Relaxed structures: amorphous SiO2/HfO2 with an oxide layer of 50% Li and 50% Pr

Each slab has the added oxide between SiO2 below and HfO2 above. Learned potentials melted, quenched and relaxed it. DFT then relaxed only its middle, for up to 12 steps.

A slab (Hf24Li4O104Pr4Si24), relaxed in r2SCAN:
160
Lattice="10.5 0 0 0 10.5 0 0 0 29" pbc="T T F"
O 10.183 8.895 5.466
O 0.717 1.18 5.689
O 9.416 6.224 5.737
O 10.373 3.712 5.815
O 7.665 4.291 6.087
O 4.187 0.811 6.184
O 5.076 3.48 6.229
Si 9.2 7.764 6.232
Si 0.645 10.102 6.161
O 7.568 8.087 6.286
O 2.205 9.547 6.317
O 2.51 2.918 6.366
Si 9.216 4.729 6.391
Si 0.905 2.618 6.492
O 4.89 8.663 6.639
Si 3.995 2.358 6.758
Si 6.223 4.49 6.835
O 5.842 6.102 6.796
Si 3.746 9.859 6.857
Si 6.169 7.696 7.095
O 10.27 10.38 7.494
O 9.73 7.758 7.767
O 9.373 4.705 8.021
O 0.59 2.769 8.112
O 4.166 2.169 8.378
O 6.368 3.982 8.362
Si 9.988 9.17 8.508
O 3.679 10.112 8.478
O 6.127 0.39 8.659
O 6.428 7.874 8.718
Si 10.389 3.931 9.034
Si 4.596 0.791 9.14
O 0.977 9.071 9.129
O 8.571 9.499 9.185
O 4.183 4.644 9.533
O 1.212 4.739 9.58
Si 5.781 4.625 9.76
Si 7.259 10.308 9.755
O 9.363 3.316 10.176
Si 6.97 7.581 10.179
Si 2.707 4.996 10.281
O 7.763 1.161 10.499
O 6.21 6.121 10.464
O 8.479 7.314 10.63
O 4.309 0.796 10.717
O 2.901 6.501 10.748
O 6.672 3.65 10.777
Si 1.129 8.804 10.767
O 6.641 9.119 10.761
Si 8.034 2.709 10.904
O 2.661 9.163 11.24
O 0.425 7.43 11.358
O 2.787 3.872 11.474
O 0.278 9.927 11.607
Si 3.587 10.405 11.885
Si 9.405 7.103 11.972
Li 6.804 5.054 12.273
O 8.212 2.702 12.525
O 8.904 5.761 12.634
O 4.921 5.11 12.728
Pr 3.872 7.341 12.664
O 2.647 0.9 12.76
Si 3.474 4.382 12.848
O 4.612 9.604 12.784
O 9.189 8.383 13.072
Si 10.233 9.697 13.123
O 9.38 0.505 13.443
O 2.53 5.556 13.462
Si 8.379 1.704 13.81
O 3.433 3.165 13.918
Li 8.937 4.554 14.056
Si 2.877 1.64 14.183
O 0.784 9.383 14.309
Li 5.599 10.311 14.254
O 7.106 1.061 14.569
O 4.122 0.998 15.018
O 8.948 2.683 14.985
O 1.567 1.715 15.119
O 3.315 7.676 15.109
O 6.029 8.54 15.158
O 0.402 6.864 15.442
O 8.542 5.717 15.598
Pr 8.159 8.172 15.637
Pr 2.601 5.451 15.748
Hf 1.584 8.499 15.969
O 6.182 3.268 16.189
O 0.412 4.374 16.218
Si 10.006 5.748 16.263
Hf 7.794 1.886 16.489
Hf 4.599 2.134 16.606
Hf 4.783 8.077 16.629
O 3.093 3.471 16.736
O 8.341 10.302 16.835
Hf 1.146 2.611 16.884
O 3.189 9.386 16.96
O 4.413 6.177 17.17
O 6.052 0.915 17.428
O 9.955 1.706 17.52
O 1.951 6.971 17.523
O 6.762 7.46 17.525
O 0.302 9.064 17.488
O 2.967 1.269 17.792
O 9.791 6.269 17.762
Pr 6.351 4.925 17.997
O 7.665 2.915 18.33
Hf 9.55 10.409 18.346
O 4.898 3.036 18.819
O 1.363 3.292 18.854
O 4.62 8.406 18.863
Hf 3.14 9.953 18.923
Hf 0.268 7.39 19.057
Hf 3.261 6.794 19.171
Hf 6.448 1.651 19.291
O 8.953 8.554 19.284
Hf 2.978 2.437 19.436
Hf 7.169 7.721 19.456
O 1.951 8.479 19.538
O 8.162 0.559 19.725
O 7.946 5.979 19.685
O 4.689 0.58 19.817
O 1.659 0.664 19.796
Li 10.24 3.134 19.846
O 4.895 5.775 19.794
O 1.46 5.917 19.828
O 3.127 1.888 21.412
O 6.626 1.885 21.413
O 10.132 1.89 21.414
O 3.125 7.138 21.41
O 6.629 7.134 21.408
O 10.137 7.14 21.411
O 3.123 4.61 21.609
O 6.625 4.608 21.605
O 10.127 4.611 21.605
O 3.128 9.861 21.612
O 6.626 9.858 21.606
O 10.129 9.861 21.611
Hf 1.378 0.476 21.898
Hf 4.876 0.474 21.897
Hf 8.376 0.472 21.898
Hf 1.375 5.727 21.895
Hf 4.874 5.722 21.891
Hf 8.375 5.723 21.893
Hf 3.122 3.137 22.997
Hf 6.623 3.136 22.997
Hf 10.126 3.139 22.998
Hf 3.127 8.386 22.997
Hf 6.626 8.384 22.995
Hf 10.129 8.389 22.999
O 1.376 1.846 23.37
O 4.875 1.841 23.37
O 8.372 1.841 23.369
O 1.372 4.288 23.424
O 4.875 4.282 23.419
O 8.374 4.284 23.42
O 1.376 7.094 23.371
O 4.878 7.089 23.364
O 8.377 7.091 23.364
O 1.379 9.536 23.427
O 4.878 9.531 23.422
O 8.375 9.533 23.423

A slab (Hf24Li4O104Pr4Si24), relaxed in r2SCAN:
160
Lattice="10.5 0 0 0 10.5 0 0 0 28" pbc="T T F"
O 1.71 0.561 5.083
O 2.025 3.406 5.21
O 8.828 3.955 5.521
O 2.77 6.049 5.473
O 9.518 6.581 5.463
O 4.935 7.755 5.586
O 2.35 8.626 5.591
O 10.242 9.147 5.557
Si 1.447 2 5.804
O 10.325 1.927 5.926
Si 1.227 9.735 5.926
O 7.623 1.511 6.031
Si 3.375 7.465 6.041
O 7.717 8.217 6.137
Si 2.111 4.739 6.186
Si 9.323 7.994 6.245
Si 8.882 2.516 6.298
Si 9.522 5.212 6.305
Si 6.15 8.318 6.557
O 5.924 9.937 6.65
O 0.576 4.932 6.685
Si 6.875 0.625 7.198
O 2.175 1.933 7.261
O 3.033 4.495 7.482
O 1.116 10.161 7.516
O 8.635 5.38 7.673
O 3.365 7.484 7.666
O 9.944 7.774 7.751
O 8.842 2.826 7.896
O 5.944 7.46 7.937
O 8.086 10.448 8.043
O 5.98 1.523 8.19
Si 1.67 0.915 8.413
Si 8.258 4.146 8.648
Si 4.543 7.228 8.756
O 6.67 3.954 8.871
O 0.17 1.345 8.954
Si 3.493 4.555 9.016
O 4.158 3.111 9.135
Si 9.222 0.561 9.165
O 4.606 5.703 9.21
Si 5.699 2.676 9.259
Si 10.094 8.175 9.359
O 2.564 0.182 9.549
O 9.524 9.622 9.771
O 4.344 8.28 9.918
O 1.156 8.383 9.899
O 9.023 4.082 10.078
O 2.564 4.844 10.337
O 9.289 7.147 10.295
O 8.599 1.462 10.412
Si 1.874 9.64 10.66
O 5.653 2.051 10.762
Si 9.21 2.859 11.149
O 0.962 0.153 11.548
O 2.829 2.081 11.478
O 0.306 2.715 11.473
Si 4.256 8.154 11.525
Si 4.408 2.345 11.827
Si 3.351 5.114 11.789
Si 8.608 7.231 11.831
O 2.856 9.008 11.833
O 3.961 6.608 11.908
Li 8.041 0.242 11.965
O 4.532 3.997 11.985
Si 1.38 1.65 12.085
O 7.406 6.242 12.059
O 5.487 8.86 12.178
Li 0.563 5.441 12.31
O 8.23 8.797 12.26
O 8.471 3.099 12.527
Li 6.934 4.601 12.76
O 9.911 6.804 12.8
O 2.28 4.953 12.977
O 4.698 1.437 13.086
O 1.288 1.567 13.69
Hf 6.759 8.995 13.728
O 7.05 0.422 14.093
O 6.68 3.399 14.638
Pr 2.218 8.892 14.685
Hf 5.617 1.842 14.804
Hf 9.703 7.235 14.785
O 4.986 8.665 14.778
Pr 8.981 3.048 14.89
O 7.807 7.766 14.902
Hf 2.856 4.935 14.999
O 4.534 6.026 14.958
O 0.028 9.042 14.955
O 3.593 3.017 15.051
O 1.339 6.517 15.116
O 1.027 3.904 15.465
O 9.224 5.228 15.473
Hf 1.818 2.033 15.606
Si 4.777 7.41 15.78
O 2.496 0.185 16.18
Li 9.667 10.221 16.181
O 10.284 1.622 16.388
O 3.319 7.771 16.45
O 5.859 1.132 16.684
O 9.835 7.055 16.92
O 5.934 7.323 16.891
Hf 0.584 5.421 16.957
O 2.651 5.063 17.136
Pr 7.515 5.587 17.142
O 7.938 3.189 17.253
O 2.558 2.438 17.505
O 8.745 9.538 17.765
O 5.315 4.016 17.946
O 10.262 4.11 18.118
Hf 2.671 0.392 18.226
Hf 6.319 2.279 18.207
Hf 9.702 2.237 18.285
O 1.332 9.208 18.301
Hf 2.906 7.695 18.444
Pr 6.521 8.964 18.439
Hf 9.978 8.257 18.505
O 4.054 9.412 18.511
Hf 3.472 3.819 18.566
O 1.081 6.623 18.816
O 8.056 6.997 18.912
O 0.889 1.265 18.981
O 7.96 1.333 18.989
O 4.407 1.641 18.977
O 4.301 6.442 19.034
O 2.742 2.712 20.576
O 6.243 2.719 20.582
O 9.736 2.716 20.571
O 2.751 7.96 20.572
O 6.258 7.967 20.576
O 9.741 7.962 20.567
O 2.749 0.185 20.764
O 6.248 0.189 20.771
O 9.744 0.188 20.761
O 2.748 5.433 20.772
O 6.247 5.44 20.779
O 9.746 5.434 20.768
Hf 0.995 1.3 21.05
Hf 4.498 1.304 21.062
Hf 7.995 1.307 21.056
Hf 0.997 6.546 21.054
Hf 4.498 6.551 21.061
Hf 8 6.555 21.058
Hf 2.743 3.962 22.164
Hf 6.245 3.969 22.168
Hf 9.743 3.963 22.16
Hf 2.749 9.214 22.154
Hf 6.253 9.217 22.16
Hf 9.748 9.216 22.15
O 0.988 2.666 22.525
O 4.49 2.669 22.538
O 7.996 2.674 22.534
O 0.997 7.919 22.52
O 4.503 7.92 22.531
O 8.007 7.923 22.533
O 0.994 5.11 22.588
O 4.492 5.112 22.592
O 7.997 5.117 22.589
O 0.998 10.361 22.575
O 4.498 10.361 22.584
O 8 10.367 22.582

A slab (Hf24Li4O104Pr4Si24), relaxed in r2SCAN:
160
Lattice="10.5 0 0 0 10.5 0 0 0 29" pbc="T T F"
O 8.546 9.016 5.37
O 9.991 1.163 5.567
O 8.214 6.169 5.6
O 1.482 3.083 5.995
O 9.409 3.753 6.013
Si 7.879 7.685 6.134
Si 9.007 10.452 6.122
O 6.736 4.058 6.196
O 7.59 0.715 6.338
O 2.165 5.665 6.279
O 6.249 7.796 6.289
Si 10.462 2.546 6.356
Si 8.198 4.75 6.443
O 4.088 3.887 6.616
O 3.49 7.952 6.582
Si 2.477 4.132 6.764
O 5.176 10.099 6.805
Si 4.969 8.501 7.027
Si 5.566 3.624 7.244
Si 2.273 7.023 7.177
O 0.841 7.789 7.226
Si 6.334 0.602 7.357
O 9.816 9.944 7.447
O 5.664 2.043 7.557
O 8.616 7.689 7.571
O 10.492 2.224 7.939
Si 10.016 8.405 7.948
O 8.33 4.993 8.06
O 2.137 4.033 8.348
O 5.89 4.426 8.643
O 4.992 8.235 8.616
O 6.987 0.029 8.722
O 2.608 6.528 8.702
Si 7.31 4.896 9.324
Si 10.474 1.628 9.431
Si 1.95 5.194 9.444
O 10.458 8.57 9.516
O 1.101 0.505 9.631
O 2.612 8.989 9.572
O 9.054 1.028 9.879
O 0.393 5.319 9.925
Si 4.061 8.39 9.936
Si 7.562 0.55 10.116
O 6.953 6.208 10.248
Si 1.173 9.468 10.19
O 8.382 4.09 10.305
O 0.25 2.827 10.467
O 6.553 1.654 10.739
O 2.921 4.833 10.69
Si 9.963 4.222 10.771
O 4.036 7.129 10.931
O 4.794 9.515 10.864
O 7.506 9.773 11.113
Li 4.496 3.835 11.426
Si 3.283 6.027 11.838
Si 7.278 6.616 11.83
Si 6.101 9.411 11.841
O 1.218 9.477 11.79
O 8.826 6.843 12.219
Si 6.386 1.674 12.398
O 10.049 4.387 12.369
O 6.341 7.898 12.363
O 1.932 6.437 12.543
O 5.292 2.804 12.7
Li 0.455 7.63 12.691
O 5.673 0.182 12.796
O 4.206 5.161 12.816
O 6.949 5.339 12.785
Pr 2.85 0.387 12.919
O 7.81 1.762 13.044
O 1.732 2.225 13.465
Hf 8.898 5.377 13.796
Pr 9.853 1.662 14.049
Pr 1.707 4.519 14.068
Hf 5.637 4.334 14.289
O 0.156 6.363 14.633
O 3.093 9.7 14.707
O 10.129 3.783 14.95
O 7.63 4.314 14.926
O 8.425 7.119 15.113
O 0.233 0.053 15.303
O 5.713 6.166 15.259
O 6.776 9.84 15.282
O 5.482 2.624 15.39
O 3.675 4.578 15.431
Hf 6.664 7.936 15.704
O 8.387 1.821 16.01
Si 9.846 6.861 15.999
Hf 6.511 1.082 16.17
O 4.576 8.174 16.215
Si 3.649 9.534 16.195
Li 3.778 2.788 16.253
Hf 8.826 3.732 16.621
Hf 4.127 6.11 16.632
O 4.412 0.382 16.71
O 10.365 8.116 16.809
O 9.53 5.601 16.939
Hf 0.479 9.992 17.085
O 2.491 6.719 17.416
O 2.5 9.319 17.37
O 7.098 3.908 17.583
O 6.996 7.692 17.58
O 1.584 1.2 17.739
O 2.149 3.715 17.677
O 6.561 0.811 18.121
O 9.547 0.099 18.337
Si 1.113 2.613 18.326
O 10.068 3.073 18.294
O 4.638 5.328 18.444
Pr 3.616 0.518 19.072
O 4.507 8.378 19.139
Hf 2.623 7.761 19.159
O 4.551 2.862 19.342
Hf 6.242 4.008 19.256
Hf 8.039 0.639 19.377
Hf 3.079 4.285 19.377
Hf 6.351 7.728 19.383
O 1.762 2.631 19.869
O 1.924 9.446 19.897
O 7.422 2.528 19.994
O 2.069 5.948 19.96
O 6.846 5.86 19.951
O 7.174 9.42 19.978
Li 9.622 3.947 20.073
O 3.243 0.685 21.578
O 8.495 0.688 21.587
O 3.242 4.189 21.58
O 8.492 4.191 21.587
O 3.244 7.688 21.578
O 8.494 7.687 21.586
O 0.715 0.693 21.778
O 5.967 0.695 21.778
O 0.714 4.192 21.775
O 5.966 4.194 21.778
O 0.716 7.691 21.777
O 5.968 7.694 21.78
Hf 1.829 2.443 22.063
Hf 7.081 2.443 22.07
Hf 1.83 5.942 22.063
Hf 7.082 5.943 22.072
Hf 1.831 9.442 22.064
Hf 7.083 9.443 22.071
Hf 4.494 0.691 23.163
Hf 9.747 0.692 23.17
Hf 4.495 4.192 23.164
Hf 9.747 4.192 23.169
Hf 4.495 7.692 23.165
Hf 9.747 7.691 23.169
O 3.2 2.44 23.534
O 8.451 2.443 23.543
O 3.202 5.943 23.535
O 8.452 5.944 23.545
O 3.201 9.44 23.536
O 8.453 9.439 23.544
O 0.393 2.443 23.591
O 5.641 2.442 23.591
O 0.394 5.941 23.59
O 5.641 5.942 23.592
O 0.393 9.443 23.59
O 5.641 9.444 23.591

A slab (Hf24Li4O104Pr4Si24), relaxed in r2SCAN:
160
Lattice="10.5 0 0 0 10.5 0 0 0 29" pbc="T T F"
O 1.194 2.421 5.39
O 9.444 0.815 5.75
O 3.773 2.955 5.815
O 1.853 4.984 5.773
O 1.628 7.661 5.868
O 5.391 8.342 6.024
O 7.312 9.922 6.049
Si 2.246 3.444 6.108
O 3.962 6.274 6.094
O 5.031 0.62 6.164
Si 0.433 1.247 6.212
O 1.341 10.381 6.169
O 9.752 8.802 6.338
Si 2.404 6.354 6.463
O 6.418 5.698 6.595
Si 0.856 8.887 6.606
Si 5.823 9.786 6.638
Si 8.786 10.09 6.601
Si 4.861 2.137 6.722
O 6.269 3.005 6.734
Si 5.295 6.881 6.738
Si 6.443 4.4 7.587
O 0.125 1.775 7.715
O 2.088 3.343 7.707
O 2.34 6.485 8.092
O 1.108 8.76 8.204
O 8.699 10.322 8.217
O 4.353 1.982 8.273
O 5.27 7.155 8.339
O 5.719 9.681 8.266
O 5.158 4.375 8.583
O 7.704 4.504 8.618
Si 0.986 2.712 8.695
Si 1.553 7.498 9.105
Si 5.941 8.342 9.195
O 0.121 3.906 9.342
Si 4.521 3.135 9.422
O 7.545 8.199 9.371
O 1.624 1.65 9.705
O 0.327 6.633 9.654
Si 8.35 9.632 9.672
Li 7.258 1.816 9.854
O 3.238 3.831 10.177
Si 7.738 4.538 10.316
Si 0.119 5.195 10.327
O 2.512 8.001 10.287
O 7.439 0.153 10.454
O 5.458 2.459 10.504
O 9.668 9.164 10.528
O 5.267 8.65 10.629
Li 5.635 0.52 10.81
O 9.089 5.289 10.798
O 8.01 3.046 11.035
Si 1.61 1.183 11.221
O 6.626 5.242 11.249
O 2.611 10.437 11.371
O 1.236 4.958 11.477
Si 2.57 4.024 11.643
Si 2.446 8.836 11.671
O 0.158 0.837 11.779
O 1.987 2.512 12.076
Li 5.237 3.734 12.077
Si 9.919 8.683 12.062
Si 5.246 8.713 12.27
O 9.223 7.291 12.357
O 1.02 8.553 12.354
O 3.676 8.427 12.633
O 5.627 10.26 12.627
Si 7.832 2.868 12.685
O 3.51 4.333 12.869
Hf 7.666 6.304 12.889
O 6.336 2.342 13.032
O 6.204 7.641 12.951
Si 9.955 0.694 13.235
O 9.341 9.707 13.2
O 8.842 1.82 13.316
O 8.194 4.292 13.386
Si 5.565 1.01 13.73
O 4.048 1.401 13.895
O 0.504 0.951 14.443
Pr 2.344 2.647 14.486
O 8.108 6.41 14.827
O 6.292 0.612 15.077
O 0.556 4.026 15.425
Hf 9.162 4.649 15.429
O 8.061 3.225 16.102
O 8.707 0.329 16.426
Hf 0.04 0.844 16.5
O 2.092 1.621 16.623
Hf 6.829 0.956 16.96
Pr 7.522 7.582 16.999
O 8.874 5.461 17.233
O 5.7 2.851 17.377
O 6.319 5.718 17.614
O 0.813 9.825 17.603
O 0.789 5.993 17.714
O 6.646 9.618 17.708
Pr 1.745 3.909 17.755
O 10.409 2.284 17.876
Hf 7.413 4.025 17.905
O 4.556 0.625 17.98
Pr 2.363 7.644 17.968
O 4.665 7.734 17.95
Hf 2.525 0.7 18.456
O 7.63 2.094 18.595
O 3.349 5.549 18.696
O 9.075 7.767 18.752
O 3.14 2.491 19.16
Hf 10.03 5.92 19.247
Hf 5.193 6.086 19.185
Hf 5.179 9.4 19.188
O 3.13 9.452 19.217
Hf 5.136 2.292 19.272
O 8.803 4.213 19.462
Hf 10.17 9.377 19.457
O 8.866 0.251 19.638
Hf 9.406 2.156 19.598
O 5.967 4.17 19.771
O 0.963 0.636 19.897
O 0.939 4.335 19.886
O 0.885 7.602 19.902
O 5.966 0.625 20.017
O 6.167 7.685 19.95
Li 2.722 4.958 20.231
O 4.867 2.381 21.558
O 10.117 2.382 21.556
O 4.865 5.884 21.556
O 10.115 5.884 21.555
O 4.865 9.382 21.555
O 10.116 9.385 21.554
O 2.145 2.375 21.752
O 7.394 2.377 21.753
O 2.144 5.874 21.752
O 7.394 5.875 21.754
O 2.144 9.375 21.752
O 7.394 9.375 21.751
Hf 1.031 0.625 22.041
Hf 6.281 0.625 22.04
Hf 1.031 4.125 22.04
Hf 6.282 4.127 22.041
Hf 1.032 7.626 22.038
Hf 6.281 7.625 22.04
Hf 3.617 2.374 23.142
Hf 8.868 2.376 23.142
Hf 3.616 5.875 23.141
Hf 8.868 5.875 23.14
Hf 3.617 9.374 23.14
Hf 8.867 9.375 23.141
O 4.913 0.627 23.512
O 10.163 0.63 23.514
O 4.912 4.13 23.513
O 10.163 4.131 23.51
O 4.912 7.63 23.513
O 10.163 7.63 23.511
O 2.472 0.624 23.566
O 7.722 0.625 23.565
O 2.471 4.124 23.567
O 7.722 4.125 23.569
O 2.472 7.624 23.564
O 7.723 7.625 23.566

A slab (Hf24Li4O104Pr4Si24), relaxed in r2SCAN:
160
Lattice="10.5 0 0 0 10.5 0 0 0 28" pbc="T T F"
O 4.05 3.231 5.09
O 6.595 4.036 5.163
O 1.349 4.02 5.343
O 7.47 6.649 5.353
O 6.12 1.372 5.5
O 5.039 7.69 5.508
O 3.249 5.728 5.573
Si 5.555 2.891 5.675
O 6.96 9.418 5.71
Si 2.902 4.169 5.823
O 9.084 4.483 5.761
Si 7.578 5.099 5.927
Si 6.583 7.89 5.989
O 8.576 0.774 6.181
Si 0.034 3.964 6.327
Si 3.808 7.034 6.337
Si 7.029 0.372 6.436
O 2.605 8.134 6.447
O 0.008 2.388 6.715
O 0.534 10.145 6.679
Si 9.966 0.881 6.991
O 5.448 2.96 7.281
Si 1.488 8.949 7.333
O 2.979 3.756 7.414
O 0.316 5.029 7.518
O 6.995 5.216 7.462
O 6.71 7.757 7.614
O 4.504 6.445 7.711
O 0.514 7.755 7.888
O 6.599 0.377 8.06
Si 4.164 3.02 8.238
Si 6.077 6.374 8.181
O 2.411 9.719 8.418
O 9.461 0.794 8.521
Si 0.559 6.25 8.529
O 3.743 1.508 8.646
O 9.513 5.964 9.225
O 1.253 1.537 9.319
Si 2.591 0.583 9.387
Li 8.418 7.891 9.382
Si 7.012 0.383 9.603
O 4.958 3.581 9.634
O 1.735 6.052 9.561
Si 10.188 1.651 9.727
O 9.88 3.268 9.829
O 6.088 6.486 9.769
O 7.234 1.969 9.862
O 8.145 9.75 9.922
Si 9.167 4.677 10.222
Si 6.365 3.191 10.514
O 7.582 4.353 10.502
O 5.827 10.462 10.652
O 9.493 8.06 10.923
O 2.894 0.406 10.953
O 9.751 0.819 11.016
Si 2.266 5.987 11.132
O 3.684 6.785 11.057
Si 5.297 6.655 11.235
Si 9.2 9.741 11.359
O 2.321 4.487 11.646
O 9.716 5.365 11.605
O 5.847 8.088 11.773
O 5.893 2.738 11.982
O 1.224 6.975 11.986
Si 10.074 6.983 12.046
Si 6.215 9.618 11.986
Pr 3.448 2.541 12.221
O 5.707 5.502 12.208
O 7.81 9.824 12.357
O 10.305 9.599 12.591
Li 6.568 1.582 13.344
Pr 7.717 5.106 13.336
Pr 2.049 9.737 13.31
O 5.455 10.27 13.285
O 9.223 7.073 13.394
O 2.498 1.366 13.789
Li 0.614 3.984 13.843
O 9.259 3.273 14.004
O 3.842 8.517 14.376
Pr 9.019 9.3 14.54
Li 3.238 6.261 14.743
Si 5.213 9.287 14.665
O 7.644 1.171 14.761
O 1.922 4.843 14.793
O 6.574 8.394 14.851
O 6.591 4.507 14.998
O 0.742 8.754 15.025
Si 8.977 2.116 15.089
O 10.181 0.996 15.33
O 5.263 10.197 16.04
O 8.306 2.693 16.532
O 2.833 2.872 16.649
O 0.3 3.157 16.619
O 2.846 6.607 16.579
Hf 1.427 1.418 16.709
Hf 1.566 4.763 16.693
O 0.28 6.393 16.662
O 5.477 6.455 16.7
O 8.016 6.513 16.676
Hf 1.45 8.096 16.743
O 7.94 9.844 16.724
O 2.379 10.06 16.67
O 5.667 2.895 16.801
Hf 6.673 1.19 16.866
Hf 6.601 4.769 16.909
Hf 6.691 8.07 16.97
O 10.383 8.455 18.005
O 10.446 1.103 18.129
Hf 4.112 2.925 18.188
Hf 9.46 3.066 18.224
Hf 9.392 6.443 18.153
Hf 4.051 6.469 18.196
O 5.131 8.396 18.224
Hf 3.822 10.001 18.154
O 5.151 1.018 18.283
Hf 9.183 10.026 18.297
O 5.163 4.713 18.434
O 7.96 4.618 18.527
O 2.691 4.765 18.547
O 10.468 4.754 18.529
O 7.845 1.216 18.616
O 2.599 1.254 18.627
O 2.606 8.22 18.627
O 7.901 8.188 18.68
O 3.768 2.966 20.299
O 9.017 2.968 20.293
O 3.765 6.465 20.292
O 9.015 6.466 20.287
O 3.77 9.97 20.298
O 9.019 9.971 20.291
O 1.238 2.967 20.492
O 6.487 2.965 20.491
O 1.234 6.468 20.481
O 6.485 6.466 20.481
O 1.24 9.97 20.492
O 6.487 9.966 20.488
Hf 2.354 1.219 20.783
Hf 7.603 1.216 20.776
Hf 2.351 4.719 20.776
Hf 7.601 4.717 20.77
Hf 2.351 8.216 20.774
Hf 7.601 8.216 20.768
Hf 5.015 2.966 21.884
Hf 10.262 2.967 21.881
Hf 5.014 6.464 21.876
Hf 10.262 6.467 21.873
Hf 5.016 9.964 21.883
Hf 10.265 9.966 21.879
O 8.964 4.722 22.249
O 3.717 8.215 22.248
O 8.966 8.218 22.244
O 0.908 1.218 22.306
O 3.717 1.22 22.262
O 6.16 1.214 22.302
O 8.966 1.219 22.253
O 0.907 4.72 22.3
O 3.716 4.72 22.254
O 6.159 4.718 22.298
O 0.909 8.214 22.298
O 6.161 8.213 22.298

A slab (Hf24Li4O104Pr4Si24), relaxed in r2SCAN:
160
Lattice="10.5 0 0 0 10.5 0 0 0 28" pbc="T T F"
O 5.556 5.339 5.047
O 2.915 6.08 5.074
O 3.831 10.454 5.086
O 4.749 7.971 5.168
O 6.627 9.704 5.19
O 1.243 9.675 5.321
O 7.293 3.114 5.599
Si 4.431 6.442 5.552
O 9.223 9.119 5.589
Si 5.069 9.499 5.626
O 1.045 4.351 5.708
O 0.517 7.113 5.706
Si 2.395 0.167 5.885
O 1.891 1.73 5.939
O 9.864 2.401 6.011
Si 6.113 4.17 6.045
Si 1.555 5.878 5.963
Si 0.204 8.68 6.098
Si 7.862 9.688 6.267
Si 0.844 2.901 6.444
O 4.822 3.277 6.518
Si 8.362 2.306 6.577
O 8.015 0.734 6.756
O 4.457 6.346 7.167
O 5.171 9.845 7.225
O 6.718 4.893 7.384
O 2.683 10.059 7.371
O 1.917 5.953 7.545
O 7.599 8.615 7.482
O 0.293 8.938 7.705
O 8.348 3.036 8.047
Si 4.509 2.993 8.097
O 0.941 3.118 8.057
Si 3.371 5.82 8.229
Si 4.021 10.445 8.207
O 3.85 1.557 8.296
Si 7.117 3.914 8.628
O 3.652 4.265 8.647
O 10.37 0.764 8.845
O 5.86 2.97 9.037
Si 7.645 8.979 9.129
Si 0.069 9.67 9.082
Si 0.534 2.195 9.36
O 7.968 4.86 9.629
O 3.202 6.639 9.613
O 7.03 10.382 9.579
O 9.232 9.03 9.721
O 3.909 9.86 9.728
O 7.132 7.596 9.783
Li 8.552 1.312 10.06
O 1.911 1.861 10.128
O 1.304 9.377 10.057
O 9.89 2.735 10.338
Li 5.924 1.095 10.521
O 5.826 5.575 10.504
Si 7.356 6.148 10.481
Si 2.718 9.512 10.801
Si 2.584 6.537 11.146
O 1.004 6.262 11.272
O 6.718 2.646 11.475
O 3.956 2.437 11.646
Hf 5.045 4.199 11.63
Li 9.829 7.751 11.553
Si 2.445 1.866 11.679
O 8.44 6.266 11.672
O 2.867 8.139 11.682
Pr 10.047 4.437 11.921
O 2.586 0.166 11.971
O 3.454 5.44 11.96
O 8.142 0.761 12.623
O 1.391 2.564 12.622
O 10.027 9.207 12.723
Si 7.384 2.208 12.888
O 6.06 4.859 13.124
O 8.466 3.234 13.533
Si 9.136 10.289 13.518
O 6.152 2.012 14.001
Pr 1.588 9.313 13.957
O 0.206 4.525 14.242
Li 0.694 2.463 14.341
O 10.252 0.675 14.394
O 0.992 7.158 14.433
Hf 5.274 5.673 14.677
O 4.151 7.283 14.702
O 3.781 0.968 14.759
Si 4.785 2.224 14.795
O 4.224 3.792 14.779
O 8.284 9.69 14.793
Si 0.821 5.728 15.098
Pr 8.693 3.929 15.799
O 6.979 5.861 15.773
O 2.039 5.31 16.122
Pr 8.7 7.801 16.22
O 2.523 9.348 16.238
O 10.134 5.863 16.313
Hf 9.266 0.525 16.372
O 10.361 2.318 16.376
O 10.481 9.316 16.364
O 5.072 2.272 16.469
Hf 3.744 7.696 16.627
O 5.02 9.29 16.573
O 7.738 1.879 16.665
O 2.502 2.233 16.674
O 4.597 5.706 16.706
Hf 3.677 0.473 16.832
Hf 3.474 3.953 16.941
O 7.918 9.824 17.389
O 7.38 4.149 17.894
O 2.154 7.39 17.887
Hf 0.962 2.29 18.049
Hf 6.389 2.396 18.039
Hf 6.222 5.762 17.974
O 7.343 7.383 18.037
Hf 1.083 9.18 18.004
Hf 0.824 5.728 18.074
Hf 6.272 9.161 18.126
O 2.264 0.373 18.29
O 5.171 0.566 18.447
O 10.182 0.561 18.386
O 2.171 4.12 18.397
O 4.903 3.902 18.488
O 10.179 4.021 18.505
O 4.852 7.525 18.478
O 10.202 7.515 18.505
O 0.834 2.258 20.149
O 6.084 2.258 20.147
O 6.085 5.76 20.149
O 6.086 9.256 20.15
O 0.836 5.758 20.151
O 0.838 9.253 20.154
O 3.558 2.266 20.343
O 8.807 2.257 20.341
O 3.556 5.769 20.345
O 8.808 5.761 20.345
O 3.558 9.264 20.344
O 8.809 9.258 20.344
Hf 4.673 0.514 20.631
Hf 9.923 0.509 20.632
Hf 4.673 4.017 20.631
Hf 9.923 4.01 20.632
Hf 4.675 7.515 20.633
Hf 9.927 7.51 20.636
Hf 2.087 2.264 21.733
Hf 7.335 2.257 21.731
Hf 2.087 5.765 21.737
Hf 7.338 5.759 21.734
Hf 2.09 9.262 21.738
Hf 7.339 9.258 21.734
O 0.792 0.514 22.106
O 6.04 0.512 22.105
O 0.791 4.015 22.107
O 6.041 4.013 22.105
O 0.796 7.509 22.112
O 6.046 7.51 22.107
O 3.233 0.516 22.155
O 8.483 0.508 22.156
O 3.234 4.016 22.157
O 8.483 4.007 22.155
O 3.239 7.517 22.164
O 8.488 7.51 22.162
